Crystal record: CdHg2In3Sb3Te3 (Cm)

This crystal was modelled from CdInSbS (R3m; itself a constructed crystal) by replacing 66.7% of the Cd by Hg in an ordered pattern, then replacing S by Te.

Our DFT code relaxed the cell in r2SCAN, with our DFT code's soft PAW datasets, plane waves to 500 eV, Gaussian smearing of 0.02 eV. A copy was also relaxed with the hybrid HSE06 (our DFT code) and PBEsol (our DFT code).

Computing times, on virtual CPUs of a shared Intel Xeon server
Method | k-points | One run
r2SCAN (our DFT code) | 4×4×4 | 3.6 min on 2 CPUs
PBEsol (our DFT code) | 4×4×4 | 2.7 min on 1 CPU
r2SCAN+rVV10 (our DFT code) | 4×4×4 | 2.5 min on 2 CPUs
B3PW91 (VASP) | 2×2×2 | not given
HSE06 (our DFT code) | 2×2×2 | 2.1 min on 2 CPUs
One run is the wall time to compute the 12-atom cell from scratch, at fixed geometry with those k-points, plus any analysis of its bands, orbitals and charges, which differs between methods. Semilocal runs correct the energies, forces and stresses of HSE06 (our DFT code) for a coarse k-mesh, and a single run's time leaves them out.

Spin-orbit coupling is left out of the properties listed below, though the crystal holds Hg, Sb and Te. The HSE06 k-mesh is coarse, which can put its gap about 0.1 eV off.

Property | r2SCAN | HSE06 | PBEsol
Band gap (eV) | 0.08 | 0.38 | 0.00
Formation energy (eV/atom) | −0.285 | −0.309 | −0.150
Volume per atom (Å³) | 35.37 | 35.25 | 34.57
Bulk modulus (GPa) | n/a | n/a | 42
Harmonic-mean electron mass (m_e) | n/a | 0.027 | n/a
Harmonic-mean hole mass (m_e) | n/a | 0.07 | n/a

The r2SCAN gap is so narrow that the bands may be crossed or inverted. The hybrid B3PW91 in the program VASP disagrees on the band gap, giving 0.67 eV.

At 0 K, r2SCAN finds no imaginary vibration at the zone centre.

Monoclinic, Cm (No. 8), with a = 8.033 Å, b = 13.915 Å, c = 8.052 Å, β = 109.4°
Te 2a (0.291, 0, 0.883), 4b (0.296, 0.3323, 0.883)
Hg 4b (0.178, 0.1665, 0.033)
Cd 2a (0.669, 0, 0.008)
In 2a (0.164, 0, 0.508), 4b (0.172, 0.3353, 0.509)
Sb 2a (0.792, 0, 0.379), 4b (0.299, 0.1666, 0.396)